Relaxed point defects in AgCuHgSiSe4 (I-4)

Each is one defect in a periodic cell, named by the atoms that it adds and removes. Nearby atoms may have rearranged, and its site needn't be the most stable one. Unless it was free, the lattice is the bulk crystal's, which may come from another functional.

One Se vacancy (Ag6Cu6Hg6Se23Si6), relaxed in r2SCAN:
47
Lattice="2.9323 -8.797 -5.6034 2.9323 8.797 -5.6034 8.797 -2.9323 5.6034" pbc="T T T"
Hg 5.817 -2.911 -8.377
Si 8.86 -0.049 -8.387
Hg 5.828 2.937 -8.344
Se 4.362 -4.722 -6.96
Se 7.597 -1.366 -6.959
Se 4.348 1.146 -6.945
Cu 5.816 -0.36 -5.86
Ag 3.032 -2.922 -5.555
Cu 5.887 5.807 -5.554
Ag 2.959 8.745 -5.564
Cu 5.872 -5.922 -5.536
Cu 11.812 -0.109 -5.457
Ag 8.95 -2.95 -5.242
Se 12.918 -4.355 -4.196
Hg 7.121 1.371 -4.234
Se 4.654 4.269 -4.175
Se 4.68 -7.47 -4.123
Se 7.063 -4.38 -4.14
Se 4.73 -1.533 -4.11
Se 10.532 -1.433 -3.949
Si 11.726 -2.937 -2.796
Hg 2.885 0.006 -2.76
Hg 8.879 -5.895 -2.746
Si 5.966 -2.921 -2.704
Si 11.719 2.882 -2.736
Si 5.802 3.038 -2.65
Se 7.412 -1.64 -1.579
Se 10.252 1.635 -1.593
Se 10.391 -10.015 -1.351
Se 4.515 -4.167 -1.357
Se 1.428 -1.776 -1.359
Se 7.356 -7.728 -1.347
Se 10.392 -4.151 -1.341
Se 4.529 1.699 -1.33
Se 7.25 4.162 -1.312
Ag 6.115 -5.838 -0.174
Cu 8.749 -2.897 -0.066
Ag 11.659 0.06 -0.072
Cu 8.877 2.867 -0.088
Ag 6.004 -0.134 -0.015
Se 10.044 -7.218 1.417
Se 7.643 -4.472 1.435
Se 4.179 -1.415 1.404
Se 10.003 -1.405 1.395
Se 7.652 1.357 1.418
Hg 5.923 -2.942 2.83
Si 8.828 -0.034 2.819

One Se vacancy (Ag6Cu6Hg6Se23Si6, charge +1, atomic moments summing to 0.6 μB), loosely relaxed in r2SCAN:
47
Lattice="2.9323 -8.797 -5.6034 2.9323 8.797 -5.6034 8.797 -2.9323 5.6034" pbc="T T T"
Hg 5.794 -2.815 -8.406
Si 8.762 0.01 -8.401
Se 4.273 1.189 -7.052
Se 4.337 -4.639 -6.963
Se 7.561 -1.277 -6.921
Cu 5.569 -0.493 -6.053
Ag 8.978 -3.348 -5.849
Cu 5.846 -5.918 -5.576
Cu 5.803 5.876 -5.557
Ag 2.969 -2.876 -5.546
Cu 11.701 -0.07 -5.544
Ag 2.969 2.833 -5.436
Se 12.942 -4.29 -4.265
Se 10.479 -1.71 -4.32
Se 4.612 -7.417 -4.166
Se 7.034 -4.279 -4.214
Se 4.617 4.363 -4.16
Se 4.649 -1.436 -4.131
Hg 2.919 -5.827 -2.813
Hg 8.741 -5.825 -2.779
Si 11.71 -2.986 -2.842
Si 5.848 -2.898 -2.826
Hg 2.829 0.124 -2.751
Hg 9.146 -0.312 -2.495
Si 5.304 3.76 -2.048
Se 7.593 3.852 -1.834
Se 10.366 -9.946 -1.371
Se 7.298 -7.674 -1.41
Se 4.435 -4.064 -1.387
Se 10.336 -4.132 -1.395
Se 1.386 -1.781 -1.436
Se 7.172 -1.66 -1.363
Se 10.419 1.682 -1.365
Se 4.495 1.728 -1.349
Ag 6.182 -5.644 -0.406
Cu 8.74 -2.91 -0.06
Ag 0.051 -0.003 -0.093
Cu 8.836 2.901 -0.012
Ag 5.876 0.078 0.151
Se 9.981 -7.267 1.354
Se 7.591 -4.474 1.416
Se 9.888 -1.37 1.415
Se 4.073 -1.343 1.366
Se 7.616 1.466 1.446
Hg 5.907 -2.726 2.749
Si 8.8 -5.893 2.753
Si 8.801 0.077 2.838

One Se vacancy (Ag6Cu6Hg6Se23Si6, charge +2), relaxed in HSE06:
47
Lattice="2.9323 -8.797 -5.6034 2.9323 8.797 -5.6034 8.797 -2.9323 5.6034" pbc="T T T"
Si 8.788 -0.018 -8.425
Hg 5.743 -2.855 -8.329
Se 4.3 1.225 -7.05
Se 4.319 -4.647 -6.965
Se 7.543 -1.342 -7.024
Cu 5.666 -0.395 -6.032
Cu 5.83 -5.89 -5.566
Cu 5.827 5.851 -5.574
Ag 8.882 -3.095 -5.538
Ag 3.018 -2.825 -5.535
Se 10.607 -1.633 -4.262
Se 4.635 -7.435 -4.156
Se 7.056 -4.329 -4.161
Se 12.951 -4.315 -4.23
Se 4.594 4.298 -4.196
Se 4.717 -1.41 -4.121
Hg 2.741 -0.055 -2.868
Hg 2.94 -5.833 -2.821
Si 11.76 -2.978 -2.818
Si 5.883 -2.899 -2.827
Hg 8.796 -5.865 -2.715
Hg 9.171 -0.367 -2.499
Si 5.477 3.352 -2.412
Se 7.349 4.115 -1.545
Se 10.398 -9.983 -1.387
Se 7.269 -7.685 -1.41
Se 4.459 -4.069 -1.442
Se 10.366 -4.121 -1.406
Se 1.343 -1.786 -1.406
Se 7.217 -1.673 -1.385
Se 4.446 1.693 -1.408
Se 10.284 1.754 -1.449
Ag 6.149 -5.665 -0.381
Cu 8.866 -8.795 0.022
Cu 8.774 -2.923 -0.014
Ag 0.036 -0.006 -0.022
Ag 11.655 -0.007 -0.05
Ag 5.878 0.051 0.087
Cu 8.754 2.919 0.053
Se 10.025 -7.207 1.386
Se 7.562 -4.48 1.422
Se 4.108 -1.368 1.359
Se 9.967 -1.348 1.41
Se 7.587 1.401 1.473
Hg 5.962 -2.72 2.666
Si 8.784 -5.884 2.762
Si 8.81 0.036 2.831

One Se vacancy (Ag6Cu6Hg6Se23Si6, charge +1, atomic moments summing to 0.6 μB), relaxed in HSE06:
47
Lattice="2.9323 -8.797 -5.6034 2.9323 8.797 -5.6034 8.797 -2.9323 5.6034" pbc="T T T"
Hg 5.804 -2.836 -8.439
Si 8.767 0.009 -8.403
Se 4.272 1.202 -7.075
Se 4.333 -4.64 -6.986
Se 7.561 -1.31 -6.974
Cu 5.601 -0.459 -6.036
Ag 8.992 -3.339 -5.852
Cu 5.835 -5.94 -5.571
Ag 2.997 -2.878 -5.555
Cu 5.82 5.889 -5.558
Cu 11.706 -0.054 -5.543
Ag 2.954 2.844 -5.48
Se 10.491 -1.728 -4.306
Se 7.048 -4.284 -4.211
Se 12.945 -4.297 -4.242
Se 4.587 4.373 -4.157
Se 4.594 -7.427 -4.135
Se 4.65 -1.441 -4.113
Hg 2.921 -5.808 -2.813
Hg 8.741 -5.812 -2.77
Si 11.722 -2.992 -2.837
Si 5.864 -2.895 -2.835
Hg 2.818 0.128 -2.763
Hg 9.189 -0.354 -2.482
Si 5.272 3.744 -2.06
Se 7.556 3.822 -1.882
Se 1.381 -1.761 -1.455
Se 10.371 -9.958 -1.384
Se 7.277 -7.65 -1.423
Se 4.46 -4.065 -1.417
Se 10.354 -4.138 -1.404
Se 7.194 -1.661 -1.389
Se 4.486 1.717 -1.37
Se 10.402 1.694 -1.404
Ag 6.154 -5.648 -0.342
Ag 0.044 -0.009 -0.072
Cu 8.747 -2.934 -0.038
Cu 8.799 2.916 -0.005
Ag 5.893 0.077 0.131
Se 10 -7.243 1.37
Se 9.901 -1.351 1.427
Se 4.102 -1.325 1.384
Se 7.577 -4.464 1.453
Se 7.597 1.459 1.475
Si 8.802 -5.881 2.749
Hg 5.853 -2.745 2.822
Si 8.792 0.075 2.84

One Se vacancy (Ag6Cu6Hg6Se23Si6), relaxed in HSE06:
47
Lattice="2.9323 -8.797 -5.6034 2.9323 8.797 -5.6034 8.797 -2.9323 5.6034" pbc="T T T"
Hg 5.808 -2.905 -8.375
Si 8.851 -0.038 -8.376
Hg 5.817 2.95 -8.349
Se 4.367 -4.716 -6.976
Se 7.593 -1.371 -6.978
Se 4.348 1.156 -6.966
Cu 5.788 -0.39 -5.863
Ag 3.039 -2.924 -5.561
Cu 5.896 5.823 -5.56
Ag 2.968 8.749 -5.566
Cu 5.869 -5.944 -5.532
Cu 11.801 -0.123 -5.443
Ag 8.954 -2.952 -5.268
Se 12.937 -4.352 -4.18
Se 4.64 4.272 -4.176
Se 4.662 -7.472 -4.095
Se 7.071 -4.377 -4.132
Se 4.718 -1.546 -4.083
Hg 7.133 1.314 -4.064
Se 10.527 -1.462 -3.932
Si 11.742 -2.94 -2.799
Hg 2.863 0.002 -2.785
Hg 8.878 -5.869 -2.748
Si 5.957 -2.942 -2.707
Si 11.727 2.895 -2.74
Si 5.743 3.088 -2.619
Se 7.406 -1.654 -1.615
Se 10.267 1.635 -1.626
Se 10.401 -10.017 -1.365
Se 7.352 -7.715 -1.374
Se 4.515 -4.183 -1.375
Se 10.415 -4.156 -1.361
Se 1.424 -1.758 -1.383
Se 4.54 1.673 -1.353
Se 7.259 4.157 -1.362
Ag 6.126 -5.827 -0.178
Cu 8.754 -2.894 -0.065
Ag 11.643 0.057 -0.101
Cu 8.895 2.838 -0.077
Ag 6.033 -0.154 -0.024
Se 10.05 -7.204 1.428
Se 7.636 -4.474 1.448
Se 4.184 -1.388 1.42
Se 10.014 -1.382 1.414
Se 7.637 1.353 1.446
Hg 5.932 -2.906 2.802
Si 8.83 -0.024 2.83

One Se vacancy (Ag6Cu6Hg6Se23Si6, charge -1, atomic moments summing to 0.7 μB), relaxed in HSE06:
47
Lattice="2.9323 -8.797 -5.6034 2.9323 8.797 -5.6034 8.797 -2.9323 5.6034" pbc="T T T"
Hg 5.85 -2.995 -8.579
Hg 5.9 2.934 -8.29
Se 4.379 -4.702 -7.058
Se 7.551 -1.361 -7.124
Se 4.385 1.128 -6.923
Cu 5.873 -0.397 -5.758
Cu 5.994 -5.906 -5.673
Ag 2.97 -8.754 -5.587
Ag 2.959 -2.993 -5.63
Ag 8.871 -2.746 -5.24
Ag 8.113 2.705 -4.551
Se 4.708 4.349 -4.305
Se 4.725 -7.403 -4.17
Se 7.117 -4.365 -4.153
Se 12.951 -4.298 -4.21
Se 4.668 -1.651 -4.115
Se 10.63 -1.41 -3.951
Hg 7.74 0.074 -3.727
Si 6.105 3.093 -2.96
Si 5.941 -8.78 -2.795
Si 11.775 -2.938 -2.774
Hg 3.006 0.13 -2.791
Si 11.736 2.95 -2.767
Hg 8.768 -5.985 -2.68
Si 5.892 -3.041 -2.724
Se 4.697 1.817 -1.579
Se 7.293 -1.735 -1.531
Se 1.436 -1.628 -1.473
Se 10.317 1.727 -1.548
Se 10.364 -9.944 -1.414
Se 10.386 -4.166 -1.409
Se 7.101 -7.517 -1.26
Se 4.592 -4.268 -1.266
Se 7.198 4.329 -1.339
Cu 3.005 -2.861 -0.082
Ag 5.972 0.021 -0.09
Ag 11.676 0.05 -0.09
Cu 8.828 2.99 -0.143
Cu 8.772 -8.748 0.01
Cu 8.727 -2.975 -0.029
Se 7.512 -4.604 1.36
Se 9.976 -1.388 1.375
Se 4.234 -1.309 1.399
Se 7.633 1.435 1.418
Se 10.055 -7.239 1.484
Hg 5.944 -2.922 2.84
Si 8.814 0.01 2.766

One Se vacancy (Ag6Cu6Hg6Se23Si6, charge -2), relaxed in HSE06:
47
Lattice="2.9323 -8.797 -5.6034 2.9323 8.797 -5.6034 8.797 -2.9323 5.6034" pbc="T T T"
Hg 5.824 -3.02 -8.635
Hg 5.913 2.914 -8.27
Se 7.533 -1.395 -7.179
Se 4.361 -4.714 -7.056
Se 4.395 1.12 -6.912
Cu 5.848 -0.432 -5.777
Cu 6.036 -5.893 -5.698
Ag 2.983 -8.754 -5.577
Cu 11.695 0.039 -5.586
Ag 8.863 -2.661 -5.182
Ag 8.132 2.822 -4.54
Se 4.658 4.367 -4.311
Se 4.747 -7.391 -4.181
Se 12.949 -4.293 -4.208
Se 7.121 -4.34 -4.146
Se 4.65 -1.69 -4.11
Hg 7.789 0.095 -3.963
Se 10.666 -1.378 -3.871
Si 6.173 3.154 -3.005
Si 5.931 -8.819 -2.826
Si 11.787 -2.942 -2.764
Hg 3.07 0.139 -2.768
Si 11.745 2.946 -2.755
Hg 8.76 -5.979 -2.7
Si 5.883 -3.044 -2.696
Hg 8.84 5.819 -2.695
Se 4.732 1.843 -1.593
Se 7.273 -1.749 -1.514
Se 1.447 -1.624 -1.476
Se 10.302 1.748 -1.542
Se 10.356 -9.961 -1.413
Se 10.385 -4.171 -1.399
Se 7.112 -7.553 -1.308
Se 4.586 -4.297 -1.255
Se 7.144 4.384 -1.251
Cu 3 -2.88 -0.078
Ag 5.954 0.027 -0.097
Ag 11.652 0.044 -0.097
Cu 8.794 3.003 -0.133
Ag 11.732 -5.95 -0.023
Cu 8.715 -2.978 -0.03
Se 7.536 -4.587 1.397
Se 9.98 -1.408 1.396
Se 4.258 -1.336 1.39
Se 7.633 1.424 1.421
Se 10.05 -7.266 1.508
Si 8.807 -0.009 2.771

One interstitial H atom (Ag6Cu6HHg6Se24Si6, charge +1), loosely relaxed in r2SCAN:
49
Lattice="2.9323 -8.797 -5.6034 2.9323 8.797 -5.6034 8.797 -2.9323 5.6034" pbc="T T T"
Hg 5.868 -3.001 -8.373
Si 8.772 -0.047 -8.435
Hg 5.86 2.843 -8.425
Se 4.284 -4.689 -6.995
Se 7.393 -1.218 -7.02
Se 4.281 1.183 -7.003
Cu 5.853 0.006 -5.66
Cu 5.858 -5.851 -5.634
Ag 8.745 -2.951 -5.594
Cu 5.844 5.849 -5.627
Ag 2.943 8.764 -5.575
H 7.882 2.358 -4.748
Se 10.594 -1.655 -4.259
Se 4.688 -7.433 -4.226
Se 7.07 -4.372 -4.188
Se 12.951 -4.384 -4.199
Se 4.681 -1.564 -4.238
Se 4.662 4.281 -4.232
Se 6.985 1.346 -3.997
Si 5.871 -2.952 -2.852
Hg 8.847 -5.926 -2.786
Si 11.758 -3.015 -2.812
Hg 2.905 -0.076 -2.811
Si 11.732 2.876 -2.824
Si 5.792 2.961 -2.758
Hg 8.766 5.876 -2.766
Hg 9.114 -0.3 -2.547
Se 4.435 -4.119 -1.46
Se 10.364 -10.038 -1.401
Se 7.284 -7.712 -1.42
Se 10.33 -4.143 -1.402
Se 1.36 -1.78 -1.401
Se 7.203 -1.743 -1.379
Se 4.443 1.707 -1.416
Se 10.32 1.748 -1.38
Se 7.224 4.119 -1.389
Ag 6.256 -5.595 -0.447
Cu 8.844 -8.845 -0.004
Ag 11.705 -5.873 0.01
Cu 8.766 -2.94 -0.023
Ag 5.81 -0.004 0.04
Ag 11.683 -0.023 0.013
Cu 8.754 2.936 0.012
Se 9.994 -7.294 1.396
Se 7.602 -4.479 1.444
Se 4.102 -1.433 1.389
Se 9.983 -1.432 1.402
Se 7.601 1.331 1.382
Si 8.798 -0.043 2.791

One interstitial H atom (Ag6Cu6HHg6Se24Si6, charge -1), loosely relaxed in r2SCAN:
49
Lattice="2.9323 -8.797 -5.6034 2.9323 8.797 -5.6034 8.797 -2.9323 5.6034" pbc="T T T"
Hg 5.864 -2.954 -8.42
Hg 5.881 2.955 -8.338
Se 4.296 -4.641 -6.956
Se 7.46 -1.246 -7.019
Se 4.325 1.195 -6.986
Ag 8.898 -3.05 -5.681
Cu 5.953 -0.013 -5.665
Ag 14.626 -2.886 -5.584
Cu 5.806 -5.801 -5.52
Ag 2.971 -2.848 -5.521
Se 7.201 1.503 -4.309
Se 4.652 4.426 -4.283
Se 4.652 -7.416 -4.162
Se 7.074 -4.274 -4.178
Se 12.916 -4.331 -4.21
Se 10.559 -1.574 -4.243
Se 4.694 -1.452 -4.135
H 4.487 1.673 -3.967
Si 5.416 2.51 -3.195
Hg 8.854 -0.014 -2.858
Si 5.884 -8.803 -2.795
Hg 8.839 -5.87 -2.817
Si 5.893 -2.874 -2.799
Si 11.758 -2.924 -2.817
Hg 8.696 5.678 -2.566
Hg 2.967 0.028 -2.479
Se 10.319 1.792 -1.46
Se 7.085 3.944 -1.543
Se 10.32 -9.99 -1.439
Se 7.247 -7.56 -1.392
Se 4.516 -4.074 -1.392
Se 10.372 -4.1 -1.407
Se 7.298 -1.701 -1.389
Se 1.349 -1.753 -1.345
Se 4.496 1.756 -1.181
Ag 11.697 0.085 -0.051
Cu 8.741 3.05 -0.127
Cu 8.806 -8.764 -0.026
Ag 5.951 -5.749 0.047
Cu 3.014 -2.836 -0.002
Cu 8.892 -2.842 0.002
Ag 5.959 -0.025 0.112
Se 10.018 -7.244 1.403
Se 7.683 -4.388 1.423
Se 7.697 1.428 1.401
Se 4.19 -1.369 1.467
Se 10.081 -1.361 1.476
Si 8.808 -5.847 2.767
Si 8.822 0.001 2.806

One interstitial Cl atom (Ag6ClCu6Hg6Se24Si6, charge -1), loosely relaxed in r2SCAN:
49
Lattice="2.9323 -8.797 -5.6034 2.9323 8.797 -5.6034 8.797 -2.9323 5.6034" pbc="T T T"
Hg 5.915 2.914 -8.348
Hg 5.941 -3.023 -8.248
Se 4.3 -4.768 -6.99
Se 7.411 -1.336 -7
Se 4.389 1.169 -6.929
Se 9.649 0.711 -6.091
Ag 3.026 -2.961 -5.575
Cu 5.965 -0.071 -5.609
Cu 5.721 -6.011 -5.52
Cu 5.737 5.787 -5.545
Ag 8.827 -2.983 -5.436
Se 6.9 -4.298 -4.258
Se 13.025 -4.405 -4.159
Se 10.748 -1.674 -4.175
Se 4.648 -1.48 -4.167
Se 7.001 1.612 -4.195
Se 4.562 4.176 -4.206
Se 4.592 -7.529 -4.064
Hg 9.511 -5.255 -3.63
Cl 7.751 -7.366 -3.266
Hg 8.872 -0.011 -3.108
Si 5.867 -2.884 -2.82
Si 5.767 2.866 -2.774
Si 11.896 -3.003 -2.746
Hg 2.955 -0.023 -2.691
Si 6.073 -8.705 -2.626
Se 10.312 -9.973 -1.484
Se 7.323 -1.696 -1.506
Se 10.334 1.746 -1.509
Se 10.442 -4.172 -1.389
Se 4.46 -4.04 -1.391
Se 7.192 4.125 -1.434
Se 1.349 -1.747 -1.344
Se 4.469 1.698 -1.278
Ag 5.881 -5.701 -0.068
Cu 8.839 -2.911 -0.116
Ag 11.613 -0.045 -0.099
Cu 8.842 3.035 -0.081
Ag 11.665 -11.674 -0.007
Cu 8.921 -8.742 -0.031
Ag 5.799 -0.257 0.058
Se 7.823 1.209 1.134
Se 10.077 -7.258 1.428
Se 7.69 -4.471 1.369
Se 10.046 -1.492 1.424
Se 4.026 -1.557 1.498
Hg 5.892 -3.002 2.73
Si 8.843 -0.046 2.737
Si 8.845 -5.877 2.783

One interstitial Cl atom (Ag6ClCu6Hg6Se24Si6, charge +1), loosely relaxed in r2SCAN:
49
Lattice="2.9323 -8.797 -5.6034 2.9323 8.797 -5.6034 8.797 -2.9323 5.6034" pbc="T T T"
Hg 5.808 2.883 -8.332
Hg 5.772 -2.77 -8.103
Se 4.246 -4.665 -6.969
Se 4.22 1.12 -7.013
Se 7.592 -1.186 -6.858
Cu 5.479 -0.632 -6.083
Cu 5.759 -5.9 -5.621
Ag 2.968 3.03 -5.643
Ag 8.745 -3.065 -5.353
Se 10.787 -1.693 -4.458
Cl 6.207 1.85 -4.382
Se 4.596 -7.44 -4.182
Se 6.941 -4.426 -4.155
Se 13.013 -4.384 -4.226
Se 4.424 4.606 -4.155
Se 4.627 -1.581 -4.086
Hg 8.687 -0.984 -3.125
Se 8.695 1.579 -3.048
Hg 8.817 -5.977 -2.86
Si 11.77 -3.029 -2.901
Si 5.857 -8.786 -2.834
Hg 2.9 0.138 -2.815
Si 5.574 3.149 -2.842
Si 5.733 -3.095 -2.739
Se 10.38 -9.95 -1.464
Se 10.316 -4.158 -1.529
Se 10.432 1.925 -1.456
Se 7.124 4.208 -1.492
Se 7.235 -7.58 -1.432
Se 1.495 -1.667 -1.404
Se 4.44 1.808 -1.388
Se 4.425 -4.298 -1.269
Se 7.068 -1.885 -1.317
Cu 8.878 -8.663 -0.122
Cu 8.92 -2.856 -0.135
Cu 8.764 3.066 -0.097
Ag 11.706 -5.772 0.007
Cu 2.953 -2.922 0.005
Ag 5.878 0.073 -0.024
Ag 6.109 -5.832 0.133
Se 10.026 -1.303 1.312
Se 7.658 1.42 1.295
Se 10.025 -7.233 1.404
Se 7.75 -4.285 1.424
Se 4.135 -1.331 1.354
Si 8.944 -5.71 2.73
Si 8.811 0.042 2.727
Hg 5.833 -2.864 2.81
Ag 8.784 -2.928 5.537

One interstitial Cl atom (Ag6ClCu6Hg6Se24Si6, atomic moments summing to 0.8 μB), relaxed in r2SCAN:
49
Lattice="2.9323 -8.797 -5.6034 2.9323 8.797 -5.6034 8.797 -2.9323 5.6034" pbc="T T T"
Hg 5.946 -3.102 -8.281
Se 7.338 -1.262 -7.068
Se 4.282 -4.763 -6.983
Se 4.375 1.226 -6.899
Se 9.61 0.6 -6.086
Ag 2.997 -2.973 -5.572
Cu 5.922 -0.047 -5.611
Cu 5.767 5.818 -5.595
Cu 5.757 -5.958 -5.523
Ag 8.787 -2.879 -5.532
Se 6.975 -4.286 -4.27
Se 4.659 -1.522 -4.174
Se 7.022 1.561 -4.155
Se 4.628 4.186 -4.217
Se 4.61 -7.508 -4.111
Se 13.068 -4.388 -4.125
Se 10.742 -1.699 -4.145
Hg 9.55 -5.26 -3.638
Cl 7.754 -7.35 -3.169
Hg 8.889 -0.057 -2.991
Hg 3.001 -5.886 -2.765
Si 5.892 -2.911 -2.819
Si 5.793 2.856 -2.761
Si 6.08 -8.695 -2.678
Si 11.916 -3.004 -2.702
Hg 2.969 -0.053 -2.701
Se 10.278 -9.98 -1.515
Se 7.307 -1.711 -1.468
Se 10.304 1.779 -1.487
Se 10.439 -4.176 -1.383
Se 4.489 -4.076 -1.392
Se 1.337 -1.737 -1.353
Se 7.19 4.158 -1.426
Se 4.455 1.707 -1.292
Ag 5.882 -5.779 -0.062
Cu 8.851 -2.911 -0.103
Ag 11.595 0.023 -0.061
Ag 11.64 -11.638 -0.032
Cu 8.898 -8.8 0.022
Ag 5.775 -0.212 0.021
Cu 8.811 3.086 -0.023
Se 7.814 1.202 1.122
Se 7.687 -4.498 1.328
Se 10.055 -7.271 1.433
Se 10.056 -1.493 1.43
Se 4.042 -1.543 1.471
Hg 5.891 -3.035 2.671
Si 8.839 -0.056 2.738
Si 8.83 -5.879 2.784

One interstitial S atom (Ag6Cu6Hg6SSe24Si6, charge -2), loosely relaxed in r2SCAN:
49
Lattice="2.9323 -8.797 -5.6034 2.9323 8.797 -5.6034 8.797 -2.9323 5.6034" pbc="T T T"
Si 8.83 -0.106 -8.453
Hg 5.875 -2.793 -8.03
Se 4.306 1.363 -7.102
Se 7.481 -1.198 -6.884
Se 3.842 -5.152 -6.262
Ag 3.179 -2.722 -6.009
Ag 9.042 -3.042 -5.754
Cu 6.032 -5.798 -5.697
Cu 5.792 0.112 -5.725
Ag 2.948 2.783 -5.38
Se 7.117 -4.218 -4.286
Se 4.81 -7.511 -4.244
Se 12.89 -4.063 -4.237
Se 4.657 -1.465 -4.249
Se 10.464 -1.419 -4.249
Se 7.101 1.472 -4.243
Se 4.923 4.287 -4.242
Hg 2.845 -5.865 -3.231
Si 5.843 -2.901 -2.9
Si 11.689 -2.777 -2.88
Si 5.962 2.9 -2.871
Hg 8.664 -5.87 -2.821
Hg 2.813 -0.044 -2.798
Hg 8.771 0.021 -2.785
Hg 8.729 5.755 -2.548
Se 4.443 -4.172 -1.632
Se 10.253 -10.032 -1.515
Se 10.312 -4.037 -1.502
Se 4.46 1.727 -1.529
Se 10.404 1.675 -1.457
Se 7.18 -7.669 -1.403
Se 1.3 -1.804 -1.426
Se 7.161 -1.724 -1.426
Se 7.384 3.823 -1.297
Cu 2.997 -2.964 -0.173
Cu 8.857 -8.772 -0.062
Ag 5.764 -5.846 -0.119
Cu 8.651 -3.02 -0.088
Ag 5.693 -0.025 0.004
Cu 9.069 2.684 0.421
Se 9.958 -7.039 1.195
Se 7.456 -4.517 1.36
Se 9.81 -1.579 1.422
Se 4.112 -1.538 1.416
Se 7.363 1.316 1.464
S 10.483 1.489 1.885
Si 8.705 -5.887 2.691
Si 8.947 0.153 2.822
Ag 8.82 -2.835 5.511

One interstitial S atom (Ag6Cu6Hg6SSe24Si6), loosely relaxed in r2SCAN:
49
Lattice="2.9323 -8.797 -5.6034 2.9323 8.797 -5.6034 8.797 -2.9323 5.6034" pbc="T T T"
Si 8.765 -0.006 -8.404
Hg 5.769 2.863 -8.357
Hg 5.76 -2.851 -8.264
Se 4.256 -4.671 -6.962
Se 4.233 1.106 -7.012
Se 7.383 -1.115 -6.929
Cu 5.812 -5.885 -5.622
Ag 8.651 -2.941 -5.554
Cu 5.809 0.028 -5.498
S 6.454 1.929 -4.523
Se 10.714 -1.718 -4.417
Se 12.964 -4.38 -4.255
Se 4.633 -7.418 -4.178
Se 6.997 -4.391 -4.158
Se 4.447 4.531 -4.181
Se 4.668 -1.591 -4.145
Se 8.474 1.613 -3.286
Hg 8.632 -0.908 -3.115
Hg 8.825 -5.994 -2.881
Si 11.754 -3.039 -2.88
Si 5.639 3.054 -2.912
Hg 2.941 0.048 -2.779
Hg 8.77 5.835 -2.755
Si 5.755 -3.066 -2.749
Se 10.363 -9.973 -1.452
Se 10.312 -4.167 -1.501
Se 7.1 4.173 -1.455
Se 7.26 -7.624 -1.428
Se 1.459 -1.676 -1.399
Se 4.459 1.773 -1.415
Se 10.424 1.832 -1.442
Se 4.403 -4.256 -1.334
Se 7.075 -1.888 -1.279
Cu 8.861 -8.724 -0.062
Cu 8.934 -2.855 -0.081
Ag 11.764 0.057 -0.092
Cu 8.777 3.014 -0.144
Ag 6.138 -5.762 -0.019
Ag 11.697 -5.804 0.021
Cu 2.927 -2.92 0
Ag 5.824 0.046 0.047
Se 7.673 1.383 1.307
Se 10.008 -7.231 1.411
Se 7.752 -4.321 1.443
Se 4.104 -1.385 1.418
Se 10.063 -1.324 1.359
Si 8.871 -5.786 2.802
Si 8.821 0.008 2.753
Ag 8.797 -2.913 5.577

One interstitial S atom (Ag6Cu6Hg6SSe24Si6, charge +2), relaxed in r2SCAN:
49
Lattice="2.9323 -8.797 -5.6034 2.9323 8.797 -5.6034 8.797 -2.9323 5.6034" pbc="T T T"
Hg 5.947 -2.922 -8.357
Hg 5.773 2.968 -8.398
Se 7.437 -1.157 -6.985
Se 4.297 1.224 -6.995
Se 4.424 -4.653 -6.899
Cu 5.933 0.123 -5.674
Ag 2.988 -2.887 -5.559
Ag 8.796 -2.907 -5.598
Ag 2.97 3.01 -5.63
Ag 14.577 -2.941 -5.517
Cu 5.874 -5.787 -5.392
Se 7.204 1.614 -4.304
Se 4.724 4.375 -4.27
Se 4.576 -7.417 -4.159
Se 10.564 -1.552 -4.228
Se 4.744 -1.437 -4.236
Se 12.92 -4.376 -4.134
Se 7.095 -4.171 -4.083
Hg 2.609 -0.426 -3.136
Si 6.094 3.084 -2.97
Si 5.851 -8.785 -2.827
Si 11.745 -2.919 -2.811
Hg 8.808 -0.054 -2.815
Si 11.667 2.896 -2.84
Hg 8.882 -5.782 -2.65
Si 5.804 -2.83 -2.746
Se 4.494 1.773 -1.901
Se 7.303 -7.611 -1.471
Se 10.391 -9.977 -1.364
Se 4.447 -4.101 -1.424
Se 1.234 -1.754 -1.363
Se 10.303 1.709 -1.438
Se 7.309 4.203 -1.389
Se 10.377 -4.049 -1.336
Se 7.205 -1.638 -1.35
Ag 5.975 -5.811 -0.147
Cu 2.898 -2.867 -0.121
Cu 8.805 -8.773 -0.021
Cu 8.794 -2.823 0.003
Cu 8.826 2.962 -0.042
S 4.907 1.917 0.198
Ag 6.115 -0.251 0.579
Se 9.988 -7.211 1.358
Se 7.624 -4.463 1.351
Se 4.04 -1.489 1.442
Se 10.076 -1.347 1.391
Se 7.811 1.428 1.548
Hg 5.984 -2.933 2.811
Si 8.927 -0.038 2.901
